Relaxed structures: I41md NbAs(101) on I41/amd GdVO4(100)

4 cells of NbAs(101) on 2 of GdVO4(100), with [010] along [010]; the film is strained by +3.6% and +3.4% in the plane and −2.7% along its normal. The learned potential PET-MAD placed the film on the substrate, for up to three pairs of terminations. DFT then relaxed up to 6 Å on each side of the interface, with the rest of the substrate held and the rest of the film rigid, and the same atoms of each slab alone.

The interface (32 As, 24 Gd, 32 Nb, 96 O and 24 V atoms), relaxed in r2SCAN+rVV10:
208
Lattice="0 7.1589 0 -12.6334 0 0 0 0 48" pbc="T T F"
O -6.734 0 7.099
O -0.417 0 7.099
O -7.475 3.576 7.098
O -1.158 3.576 7.098
O -9.034 1.302 8.23
O -2.718 1.302 8.23
O -11.49 2.271 8.229
O -5.173 2.271 8.229
O -11.491 4.884 8.225
O -5.174 4.884 8.225
O -9.031 5.85 8.228
O -2.715 5.85 8.228
V -12.632 3.577 8.283
V -6.315 3.577 8.283
V -7.893 7.156 8.285
V -1.576 7.156 8.285
Gd -9.424 3.575 8.415
Gd -3.107 3.575 8.415
Gd -11.102 7.156 8.414
Gd -4.786 7.156 8.414
O -7.388 3.579 9.656
O -1.071 3.579 9.656
O -6.82 7.153 9.658
O -0.503 7.153 9.658
O -9.945 3.58 10.581
O -3.628 3.58 10.581
O -10.581 7.155 10.582
O -4.264 7.155 10.582
V -9.466 0 11.887
V -3.15 0 11.887
O -8.38 1.313 11.896
O -2.063 1.313 11.896
O -12.145 2.265 11.896
O -5.828 2.265 11.896
V -11.06 3.579 11.886
Gd -7.889 3.579 11.873
V -4.744 3.579 11.886
Gd -1.572 3.579 11.873
O -12.149 4.891 11.897
O -5.832 4.891 11.897
O -8.38 5.845 11.901
O -2.064 5.845 11.901
Gd -6.32 7.158 11.875
Gd -0.004 7.158 11.875
O -10.567 0 13.186
O -4.25 0 13.186
O -9.962 3.579 13.186
O -3.646 3.579 13.186
O -6.804 0 14.133
O -0.487 0 14.133
O -7.409 3.579 14.133
O -1.092 3.579 14.133
Gd -11.054 0 15.449
V -7.896 0 15.449
Gd -4.737 0 15.449
V -1.579 0 15.449
O -8.988 1.316 15.449
O -2.671 1.316 15.449
O -11.541 2.263 15.449
O -5.225 2.263 15.449
Gd -9.475 3.579 15.449
V -6.317 3.579 15.449
Gd -3.158 3.579 15.449
V 0 3.579 15.449
O -11.541 4.895 15.449
O -5.225 4.895 15.449
O -8.988 5.843 15.449
O -2.671 5.843 15.449
O -6.804 0 16.765
O -0.487 0 16.765
O -7.409 3.579 16.765
O -1.092 3.579 16.765
O -10.567 0 17.712
O -4.25 0 17.712
O -9.962 3.579 17.712
O -3.646 3.579 17.712
V -9.475 0 19.029
Gd -6.317 0 19.029
V -3.158 0 19.029
Gd 0 0 19.029
O -8.383 1.316 19.029
O -2.066 1.316 19.029
O -12.146 2.263 19.029
O -5.83 2.263 19.029
V -11.054 3.579 19.029
Gd -7.896 3.579 19.029
V -4.737 3.579 19.029
Gd -1.579 3.579 19.029
O -12.146 4.895 19.029
O -5.83 4.895 19.029
O -8.383 5.843 19.029
O -2.066 5.843 19.029
O -10.567 0 20.344
O -4.25 0 20.344
O -9.962 3.579 20.344
O -3.646 3.579 20.344
O -6.804 0 21.292
O -0.487 0 21.292
O -7.409 3.579 21.292
O -1.092 3.579 21.292
Gd -11.061 -0.001 22.608
V -7.908 0.001 22.591
Gd -4.745 0.001 22.609
O -8.992 1.317 22.614
O -2.687 1.306 22.584
O -11.533 2.272 22.617
O -5.242 2.27 22.632
Gd -9.481 3.587 22.609
V -6.324 3.589 22.608
Gd -3.164 3.572 22.609
V -0.007 3.571 22.608
O -11.559 4.889 22.631
O -5.216 4.887 22.616
O -2.676 5.842 22.615
O -9.004 5.853 22.585
V -1.592 7.158 22.591
O -0.504 0.023 23.908
O -1.111 3.537 23.914
O -7.428 3.622 23.914
O -6.82 7.136 23.908
O -4.278 0.049 24.886
O -3.574 3.457 24.917
O -9.89 3.704 24.917
O -10.594 7.111 24.886
O -8.409 1.444 26.049
O -12.102 2.272 25.994
O -5.785 4.889 25.994
O -2.093 5.716 26.049
Gd -12.628 0.002 26.119
Gd -6.311 0 26.119
O -5.902 2.271 26.056
V -4.765 3.523 26.143
V -11.082 3.638 26.143
Gd -7.887 3.698 26.149
O -12.219 4.89 26.056
V -9.468 0.128 26.175
Gd -1.571 3.463 26.15
V -3.151 7.032 26.175
O -2.034 1.192 26.297
O -8.351 5.969 26.298
O -10.545 0.301 27.541
O -4.228 6.859 27.541
O -3.831 3.318 27.623
O -10.149 3.842 27.623
As -0.372 2.657 28.939
As -6.689 4.5 28.939
As -6.75 0.983 28.959
As -0.435 6.175 28.958
Nb -11.18 0.744 29.432
Nb -4.775 2.743 29.408
Nb -11.094 4.417 29.408
Nb -4.863 6.412 29.432
Nb -1.661 0.891 30.333
Nb -7.993 2.749 30.331
Nb -1.676 4.408 30.33
Nb -7.977 6.267 30.333
As -4.175 0.95 31.24
As -10.51 2.631 31.203
As -4.193 4.527 31.203
As -10.491 6.208 31.24
As -7.591 0.916 32.175
As -1.264 2.666 32.203
As -7.581 4.492 32.202
As -1.275 6.241 32.174
Nb -11.986 0.869 32.607
Nb -5.666 2.708 32.603
Nb -11.982 4.45 32.603
Nb -5.669 6.289 32.607
Nb -2.748 0.883 33.46
Nb -9.071 2.687 33.455
Nb -2.754 4.469 33.455
Nb -9.065 6.273 33.46
As -5.189 0.896 34.501
As -11.505 2.686 34.501
As -5.189 4.475 34.501
As -11.505 6.265 34.501
As -8.6 0.892 35.36
As -2.283 2.682 35.36
As -8.6 4.472 35.36
As -2.283 6.261 35.36
Nb -0.356 0.894 35.829
Nb -6.673 2.684 35.829
Nb -0.356 4.473 35.829
Nb -6.673 6.263 35.829
Nb -3.708 0.892 36.704
Nb -10.025 2.682 36.704
Nb -3.708 4.472 36.704
Nb -10.025 6.261 36.704
As -6.187 0.893 37.669
As -12.503 2.683 37.669
As -6.187 4.473 37.669
As -12.503 6.262 37.669
As -9.556 0.891 38.662
As -3.239 2.681 38.662
As -9.556 4.471 38.662
As -3.239 6.261 38.662
Nb -1.243 0.895 39.101
Nb -7.56 2.685 39.101
Nb -1.243 4.475 39.101
Nb -7.56 6.265 39.101
Nb -4.839 0.889 39.756
Nb -11.156 2.679 39.756
Nb -4.839 4.469 39.756
Nb -11.156 6.258 39.756
As -7.004 0.899 40.999
As -0.688 2.689 40.999
As -7.004 4.479 40.999
As -0.688 6.268 40.999

The strained slab of I41md NbAs(101) alone (32 As and 32 Nb atoms), relaxed in r2SCAN+rVV10:
64
Lattice="0 7.1589 0 -12.6334 0 0 0 0 25.6" pbc="T T F"
As -6.793 0.892 6.692
As -0.464 2.678 6.698
As -6.8 4.467 6.691
As -0.472 6.261 6.697
Nb -11.378 0.885 7.472
Nb -5.078 2.684 7.475
Nb -11.383 4.475 7.474
Nb -5.084 6.255 7.477
Nb -1.703 0.893 8.171
Nb -8.027 2.677 8.173
Nb -1.7 4.466 8.171
Nb -8.023 6.261 8.173
As -4.191 0.89 9.127
As -10.509 2.68 9.132
As -4.188 4.469 9.13
As -10.506 6.259 9.135
As -7.624 0.89 10.046
As -1.306 2.679 10.045
As -7.625 4.469 10.044
As -1.308 6.259 10.042
Nb -12.011 0.89 10.472
Nb -5.693 2.68 10.471
Nb -12.011 4.47 10.472
Nb -5.693 6.259 10.471
Nb -2.78 0.889 11.342
Nb -9.096 2.679 11.344
Nb -2.779 4.469 11.343
Nb -9.095 6.258 11.345
As -5.22 0.892 12.384
As -11.537 2.681 12.384
As -5.22 4.471 12.384
As -11.537 6.261 12.384
As -8.631 0.888 13.243
As -2.315 2.678 13.243
As -8.631 4.468 13.243
As -2.315 6.257 13.243
Nb -0.388 0.89 13.712
Nb -6.705 2.679 13.712
Nb -0.388 4.469 13.712
Nb -6.705 6.259 13.712
Nb -3.74 0.888 14.587
Nb -10.056 2.678 14.587
Nb -3.74 4.467 14.587
Nb -10.056 6.257 14.587
As -6.218 0.889 15.552
As -12.535 2.679 15.552
As -6.218 4.468 15.552
As -12.535 6.258 15.552
As -9.587 0.887 16.545
As -3.271 2.677 16.545
As -9.587 4.467 16.545
As -3.271 6.256 16.545
Nb -1.275 0.891 16.984
Nb -7.591 2.681 16.984
Nb -1.275 4.471 16.984
Nb -7.591 6.261 16.984
Nb -4.87 0.885 17.639
Nb -11.187 2.675 17.639
Nb -4.87 4.465 17.639
Nb -11.187 6.254 17.639
As -7.036 0.895 18.882
As -0.719 2.685 18.882
As -7.036 4.474 18.882
As -0.719 6.264 18.882

The interface (32 As, 24 Gd, 32 Nb, 96 O and 24 V atoms), relaxed in r2SCAN+rVV10:
208
Lattice="0 7.1589 0 -12.6334 0 0 0 0 48" pbc="T T F"
O -6.734 0 7.305
O -0.417 0 7.305
O -7.475 3.576 7.304
O -1.158 3.576 7.304
O -9.034 1.302 8.436
O -2.718 1.302 8.436
O -11.49 2.271 8.435
O -5.173 2.271 8.435
O -11.491 4.884 8.431
O -5.174 4.884 8.431
O -9.031 5.85 8.434
O -2.715 5.85 8.434
V -12.632 3.577 8.489
V -6.315 3.577 8.489
V -7.893 7.156 8.491
V -1.576 7.156 8.491
Gd -9.424 3.575 8.621
Gd -3.107 3.575 8.621
Gd -11.102 7.156 8.62
Gd -4.786 7.156 8.62
O -7.388 3.579 9.862
O -1.071 3.579 9.862
O -6.82 7.153 9.864
O -0.503 7.153 9.864
O -9.945 3.58 10.787
O -3.628 3.58 10.787
O -10.581 7.155 10.788
O -4.264 7.155 10.788
V -9.466 0 12.093
V -3.15 0 12.093
O -8.38 1.313 12.102
O -2.063 1.313 12.102
O -12.145 2.265 12.102
O -5.828 2.265 12.102
V -11.06 3.579 12.092
Gd -7.889 3.579 12.079
V -4.744 3.579 12.092
Gd -1.572 3.579 12.079
O -12.149 4.891 12.103
O -5.832 4.891 12.103
O -8.38 5.845 12.107
O -2.064 5.845 12.107
Gd -6.32 7.158 12.081
Gd -0.004 7.158 12.081
O -10.567 0 13.392
O -4.25 0 13.392
O -9.962 3.579 13.392
O -3.646 3.579 13.392
O -6.804 0 14.339
O -0.487 0 14.339
O -7.409 3.579 14.339
O -1.092 3.579 14.339
Gd -11.054 0 15.655
V -7.896 0 15.655
Gd -4.737 0 15.655
V -1.579 0 15.655
O -8.988 1.316 15.655
O -2.671 1.316 15.655
O -11.541 2.263 15.655
O -5.225 2.263 15.655
Gd -9.475 3.579 15.655
V -6.317 3.579 15.655
Gd -3.158 3.579 15.655
V 0 3.579 15.655
O -11.541 4.895 15.655
O -5.225 4.895 15.655
O -8.988 5.843 15.655
O -2.671 5.843 15.655
O -6.804 0 16.971
O -0.487 0 16.971
O -7.409 3.579 16.971
O -1.092 3.579 16.971
O -10.567 0 17.919
O -4.25 0 17.919
O -9.962 3.579 17.919
O -3.646 3.579 17.919
V -9.475 0 19.235
Gd -6.317 0 19.235
V -3.158 0 19.235
Gd 0 0 19.235
O -8.383 1.316 19.235
O -2.066 1.316 19.235
O -12.146 2.263 19.235
O -5.83 2.263 19.235
V -11.054 3.579 19.235
Gd -7.896 3.579 19.235
V -4.737 3.579 19.235
Gd -1.579 3.579 19.235
O -12.146 4.895 19.235
O -5.83 4.895 19.235
O -8.383 5.843 19.235
O -2.066 5.843 19.235
O -10.567 0 20.551
O -4.25 0 20.551
O -9.962 3.579 20.551
O -3.646 3.579 20.551
O -6.804 0 21.498
O -0.487 0 21.498
O -7.409 3.579 21.498
O -1.092 3.579 21.498
Gd -11.043 0.001 22.85
V -7.899 0 22.811
Gd -4.736 0 22.79
V -1.56 0 22.823
O -8.994 1.308 22.832
O -2.649 1.311 22.817
O -11.543 2.268 22.811
O -5.215 2.268 22.797
Gd -9.468 3.58 22.795
V -6.3 3.58 22.796
Gd -3.152 3.58 22.837
V -0.001 3.581 22.81
O -11.545 4.894 22.805
O -5.214 4.891 22.799
O -8.994 5.852 22.828
O -2.653 5.851 22.819
O -0.438 0 24.125
O -7.381 3.579 24.114
O -1.1 3.585 24.119
O -6.825 7.157 24.13
O -4.323 0.029 25.014
O -9.903 3.61 25.025
O -3.654 3.576 25.119
O -10.565 7.151 25.234
O -2.061 5.851 26.218
V -3.161 0.009 26.278
O -2.053 1.32 26.252
O -12.123 2.258 26.283
V -11.035 3.58 26.319
Gd -7.894 3.596 26.327
O -12.129 4.902 26.339
Gd -6.256 0.02 26.359
Gd -0.057 0.004 26.404
O -8.404 1.318 26.409
Gd -1.565 3.588 26.378
O -5.812 4.911 26.439
V -9.484 0.02 26.544
O -5.813 2.288 26.482
V -4.691 3.601 26.483
O -8.409 5.871 26.467
O -9.963 3.552 27.617
O -4.173 7.158 27.605
O -3.53 3.622 27.729
O -10.637 0.051 27.935
As -0.89 1.857 29.107
As -0.898 5.519 29.106
As -7.231 0.1 29.215
As -7.196 3.684 29.226
As -10.6 0.095 29.888
As -4.312 1.879 30.124
As -10.583 3.686 30.126
As -4.311 5.483 30.136
Nb -2.356 3.686 30.344
Nb -2.382 0.11 30.428
Nb -8.669 1.915 30.487
Nb -8.667 5.444 30.494
Nb -12.081 1.897 31.207
Nb -12.083 5.465 31.208
Nb -5.742 0.104 31.301
Nb -5.73 3.679 31.291
As -1.874 1.907 32.332
As -1.875 5.46 32.333
As -8.202 0.104 32.38
As -8.191 3.679 32.391
As -11.609 0.102 33.145
As -5.277 1.894 33.228
As -11.612 3.68 33.181
As -5.279 5.469 33.227
Nb -3.342 0.103 33.673
Nb -9.683 1.887 33.677
Nb -3.339 3.683 33.678
Nb -9.682 5.477 33.676
Nb -6.721 0.101 34.537
Nb -0.405 1.891 34.537
Nb -6.721 3.68 34.537
Nb -0.405 5.47 34.537
As -9.18 0.105 35.573
As -2.864 1.895 35.573
As -9.18 3.684 35.573
As -2.864 5.474 35.573
As -0.025 0.1 36.438
As -6.341 1.89 36.438
As -0.025 3.679 36.438
As -6.341 5.469 36.438
Nb -4.393 0.103 36.817
Nb -10.71 1.893 36.817
Nb -4.393 3.683 36.817
Nb -10.71 5.473 36.817
Nb -7.713 0.101 37.826
Nb -1.397 1.891 37.826
Nb -7.713 3.68 37.826
Nb -1.397 5.47 37.826
As -10.234 0.102 38.602
As -3.917 1.892 38.602
As -10.234 3.682 38.602
As -3.917 5.471 38.602
As -0.931 0.1 39.861
As -7.248 1.89 39.861
As -0.931 3.679 39.861
As -7.248 5.469 39.861
Nb -5.099 0.101 40.064
Nb -11.416 1.891 40.064
Nb -5.099 3.68 40.064
Nb -11.416 5.47 40.064
Nb -9.138 0.1 40.77
Nb -2.821 1.889 40.77
Nb -9.138 3.679 40.77
Nb -2.821 5.469 40.77

The strained slab of I41md NbAs(101) alone (32 As and 32 Nb atoms), relaxed in r2SCAN+rVV10:
64
Lattice="0 7.1589 0 -12.6334 0 0 0 0 25.6" pbc="T T F"
As -7.161 0.109 7.037
As -0.845 1.898 7.037
As -7.161 3.688 7.037
As -0.845 5.478 7.037
As -10.531 0.109 7.807
As -4.214 1.898 7.807
As -10.531 3.688 7.807
As -4.214 5.478 7.807
Nb -2.319 0.109 8.305
Nb -8.636 1.899 8.305
Nb -2.319 3.688 8.305
Nb -8.636 5.478 8.305
Nb -5.658 0.108 9.058
Nb -11.974 1.898 9.058
Nb -5.658 3.688 9.058
Nb -11.974 5.478 9.058
As -8.123 0.109 10.197
As -1.806 1.898 10.197
As -8.123 3.688 10.197
As -1.806 5.478 10.197
As -11.538 0.108 11.025
As -5.221 1.898 11.025
As -11.538 3.688 11.025
As -5.221 5.477 11.025
Nb -3.278 0.109 11.521
Nb -9.595 1.899 11.521
Nb -3.278 3.689 11.521
Nb -9.595 5.478 11.521
Nb -6.651 0.107 12.378
Nb -0.334 1.897 12.378
Nb -6.651 3.686 12.378
Nb -0.334 5.476 12.378
As -9.11 0.111 13.414
As -2.793 1.901 13.414
As -9.11 3.69 13.414
As -2.793 5.48 13.414
As -12.588 0.106 14.279
As -6.271 1.896 14.279
As -12.588 3.685 14.279
As -6.271 5.475 14.279
Nb -4.323 0.109 14.658
Nb -10.639 1.899 14.658
Nb -4.323 3.689 14.658
Nb -10.639 5.479 14.658
Nb -7.643 0.107 15.668
Nb -1.326 1.897 15.668
Nb -7.643 3.687 15.668
Nb -1.326 5.476 15.668
As -10.163 0.108 16.444
As -3.847 1.898 16.444
As -10.163 3.688 16.444
As -3.847 5.478 16.444
As -0.861 0.106 17.702
As -7.177 1.896 17.702
As -0.861 3.686 17.702
As -7.177 5.475 17.702
Nb -5.029 0.107 17.906
Nb -11.345 1.897 17.906
Nb -5.029 3.687 17.906
Nb -11.345 5.476 17.906
Nb -9.068 0.106 18.611
Nb -2.751 1.896 18.611
Nb -9.068 3.685 18.611
Nb -2.751 5.475 18.611
